Relaxed structures: Y2SH4

In Y2SH4, every S atom was replaced by O, Se or Te. Each began in the structure of Y2SH4, and the atoms and the lattice relaxed within its symmetry.

Y2SH4 (R-3m), relaxed in vdW-DF-cx (VASP):
{"group": "R-3m", "cell": {"a": 3.69, "c": 20.623}, "sites": [["H", "6c", 0, 0, 0.137], ["H", "6c", 0, 0, 0.4329], ["S", "3a", 0, 0, 0], ["Y", "6c", 0, 0, 0.244]]}

Y2SH4 (R-3m), relaxed in r2SCAN+D3(BJ) (our DFT code):
{"group": "R-3m", "cell": {"a": 3.7, "c": 20.759}, "sites": [["H", "6c", 0, 0, 0.1373], ["H", "6c", 0, 0, 0.4326], ["S", "3a", 0, 0, 0], ["Y", "6c", 0, 0, 0.2438]]}

Y2SH4 (R-3m), relaxed in r2SCAN-L (VASP):
{"group": "R-3m", "cell": {"a": 3.705, "c": 20.807}, "sites": [["H", "6c", 0, 0, 0.1373], ["H", "6c", 0, 0, 0.4323], ["S", "3a", 0, 0, 0], ["Y", "6c", 0, 0, 0.2437]]}

Y2SH4 (R-3m), relaxed in HSEsol (our DFT code):
{"group": "R-3m", "cell": {"a": 3.681, "c": 20.578}, "sites": [["H", "6c", 0, 0, 0.1369], ["H", "6c", 0, 0, 0.4325], ["S", "3a", 0, 0, 0], ["Y", "6c", 0, 0, 0.2441]]}

Y2SH4 (R-3m), relaxed in HSE06 (VASP):
{"group": "R-3m", "cell": {"a": 3.705, "c": 20.763}, "sites": [["H", "6c", 0, 0, 0.1371], ["H", "6c", 0, 0, 0.4323], ["S", "3a", 0, 0, 0], ["Y", "6c", 0, 0, 0.244]]}

Y2OH4 (R-3m), unstable to distortion according to a learned potential, relaxed in PBEsol (our DFT code):
{"group": "R-3m", "cell": {"a": 3.524, "c": 18.442}, "sites": [["H", "6c", 0, 0, 0.1362], ["H", "6c", 0, 0, 0.4256], ["O", "3a", 0, 0, 0], ["Y", "6c", 0, 0, 0.2548]]}

Y2OH4 (R-3m), unstable to distortion according to a learned potential, relaxed in r2SCAN+D3(BJ) (our DFT code):
{"group": "R-3m", "cell": {"a": 3.541, "c": 18.585}, "sites": [["H", "6c", 0, 0, 0.1365], ["H", "6c", 0, 0, 0.4231], ["O", "3a", 0, 0, 0], ["Y", "6c", 0, 0, 0.2545]]}

Y2OH4 (R-3m), unstable to distortion according to a learned potential, relaxed in r2SCAN-L (VASP):
{"group": "R-3m", "cell": {"a": 3.548, "c": 18.653}, "sites": [["H", "6c", 0, 0, 0.1364], ["H", "6c", 0, 0, 0.4227], ["O", "3a", 0, 0, 0], ["Y", "6c", 0, 0, 0.2543]]}

Y2OH4 (R-3m), unstable to distortion according to a learned potential, relaxed in HSEsol (our DFT code):
{"group": "R-3m", "cell": {"a": 3.521, "c": 18.434}, "sites": [["H", "6c", 0, 0, 0.1362], ["H", "6c", 0, 0, 0.4239], ["O", "3a", 0, 0, 0], ["Y", "6c", 0, 0, 0.2549]]}

Y2OH4 (R-3m), unstable to distortion according to a learned potential, relaxed in HSE06 (VASP):
{"group": "R-3m", "cell": {"a": 3.543, "c": 18.631}, "sites": [["H", "6c", 0, 0, 0.1363], ["H", "6c", 0, 0, 0.4235], ["O", "3a", 0, 0, 0], ["Y", "6c", 0, 0, 0.2546]]}

Y2SeH4 (R-3m), relaxed in r2SCAN (our DFT code):
{"group": "R-3m", "cell": {"a": 3.764, "c": 21.516}, "sites": [["H", "6c", 0, 0, 0.1377], ["H", "6c", 0, 0, 0.4337], ["Se", "3a", 0, 0, 0], ["Y", "6c", 0, 0, 0.2411]]}

Y2SeH4 (R-3m), relaxed in r2SCAN+D3(BJ) (our DFT code):
{"group": "R-3m", "cell": {"a": 3.745, "c": 21.39}, "sites": [["H", "6c", 0, 0, 0.1376], ["H", "6c", 0, 0, 0.434], ["Se", "3a", 0, 0, 0], ["Y", "6c", 0, 0, 0.241]]}

Y2SeH4 (R-3m), relaxed in r2SCAN-L (VASP):
{"group": "R-3m", "cell": {"a": 3.752, "c": 21.465}, "sites": [["H", "6c", 0, 0, 0.1376], ["H", "6c", 0, 0, 0.4338], ["Se", "3a", 0, 0, 0], ["Y", "6c", 0, 0, 0.2409]]}

Y2SeH4 (R-3m), relaxed in HSEsol (our DFT code):
{"group": "R-3m", "cell": {"a": 3.725, "c": 21.214}, "sites": [["H", "6c", 0, 0, 0.1371], ["H", "6c", 0, 0, 0.4338], ["Se", "3a", 0, 0, 0], ["Y", "6c", 0, 0, 0.2413]]}

Y2SeH4 (R-3m), relaxed in HSE06 (VASP):
{"group": "R-3m", "cell": {"a": 3.751, "c": 21.403}, "sites": [["H", "6c", 0, 0, 0.1374], ["H", "6c", 0, 0, 0.4336], ["Se", "3a", 0, 0, 0], ["Y", "6c", 0, 0, 0.2412]]}

Y2TeH4 (R-3m), relaxed in r2SCAN (our DFT code):
{"group": "R-3m", "cell": {"a": 3.846, "c": 22.686}, "sites": [["H", "6c", 0, 0, 0.1383], ["H", "6c", 0, 0, 0.4357], ["Te", "3a", 0, 0, 0], ["Y", "6c", 0, 0, 0.2364]]}

Y2TeH4 (R-3m), relaxed in vdW-DF-cx (VASP):
{"group": "R-3m", "cell": {"a": 3.808, "c": 22.446}, "sites": [["H", "6c", 0, 0, 0.1377], ["H", "6c", 0, 0, 0.4356], ["Te", "3a", 0, 0, 0], ["Y", "6c", 0, 0, 0.2364]]}

Y2TeH4 (R-3m), relaxed in r2SCAN+D3(BJ) (our DFT code):
{"group": "R-3m", "cell": {"a": 3.825, "c": 22.553}, "sites": [["H", "6c", 0, 0, 0.1381], ["H", "6c", 0, 0, 0.4359], ["Te", "3a", 0, 0, 0], ["Y", "6c", 0, 0, 0.2364]]}

Y2TeH4 (R-3m), relaxed in r2SCAN-L (VASP):
{"group": "R-3m", "cell": {"a": 3.832, "c": 22.632}, "sites": [["H", "6c", 0, 0, 0.1382], ["H", "6c", 0, 0, 0.4358], ["Te", "3a", 0, 0, 0], ["Y", "6c", 0, 0, 0.2362]]}

Y2TeH4 (R-3m), relaxed in HSEsol (our DFT code):
{"group": "R-3m", "cell": {"a": 3.801, "c": 22.357}, "sites": [["H", "6c", 0, 0, 0.1376], ["H", "6c", 0, 0, 0.4353], ["Te", "3a", 0, 0, 0], ["Y", "6c", 0, 0, 0.2367]]}

Y2TeH4 (R-3m), relaxed in LDA (SIESTA):
{"group": "R-3m", "cell": {"a": 3.771, "c": 22.16}, "sites": [["H", "6c", 0, 0, 0.1372], ["H", "6c", 0, 0, 0.4357], ["Te", "3a", 0, 0, 0], ["Y", "6c", 0, 0, 0.2365]]}

Y2SeH4 (R-3m), held on the lattice of Y2SH4, relaxed in r2SCAN (our DFT code):
{"group": "R-3m", "cell": {"a": 3.718, "c": 20.881}, "sites": [["H", "6c", 0, 0, 0.1371], ["H", "6c", 0, 0, 0.4347], ["Se", "3a", 0, 0, 0], ["Y", "6c", 0, 0, 0.2409]]}

Y2SeH4 (R-3m), held on the lattice of Y2SH4, relaxed in PBEsol (our DFT code):
{"group": "R-3m", "cell": {"a": 3.679, "c": 20.53}, "sites": [["H", "6c", 0, 0, 0.1362], ["H", "6c", 0, 0, 0.4353], ["Se", "3a", 0, 0, 0], ["Y", "6c", 0, 0, 0.2411]]}

Y2SeH4 (R-3m), held on the lattice of Y2SH4, relaxed in r2SCAN+D3(BJ) (our DFT code):
{"group": "R-3m", "cell": {"a": 3.7, "c": 20.759}, "sites": [["H", "6c", 0, 0, 0.137], ["H", "6c", 0, 0, 0.435], ["Se", "3a", 0, 0, 0], ["Y", "6c", 0, 0, 0.2408]]}

Y2SeH4 (R-3m), held on the lattice of Y2SH4, relaxed in r2SCAN-L (VASP):
{"group": "R-3m", "cell": {"a": 3.705, "c": 20.807}, "sites": [["H", "6c", 0, 0, 0.137], ["H", "6c", 0, 0, 0.4348], ["Se", "3a", 0, 0, 0], ["Y", "6c", 0, 0, 0.2407]]}

Y2SeH4 (R-3m), held on the lattice of Y2SH4, relaxed in HSEsol (our DFT code):
{"group": "R-3m", "cell": {"a": 3.681, "c": 20.578}, "sites": [["H", "6c", 0, 0, 0.1365], ["H", "6c", 0, 0, 0.4349], ["Se", "3a", 0, 0, 0], ["Y", "6c", 0, 0, 0.2411]]}

Y2SeH4 (R-3m), held on the lattice of Y2SH4, relaxed in HSE06 (VASP):
{"group": "R-3m", "cell": {"a": 3.705, "c": 20.763}, "sites": [["H", "6c", 0, 0, 0.1368], ["H", "6c", 0, 0, 0.4346], ["Se", "3a", 0, 0, 0], ["Y", "6c", 0, 0, 0.241]]}
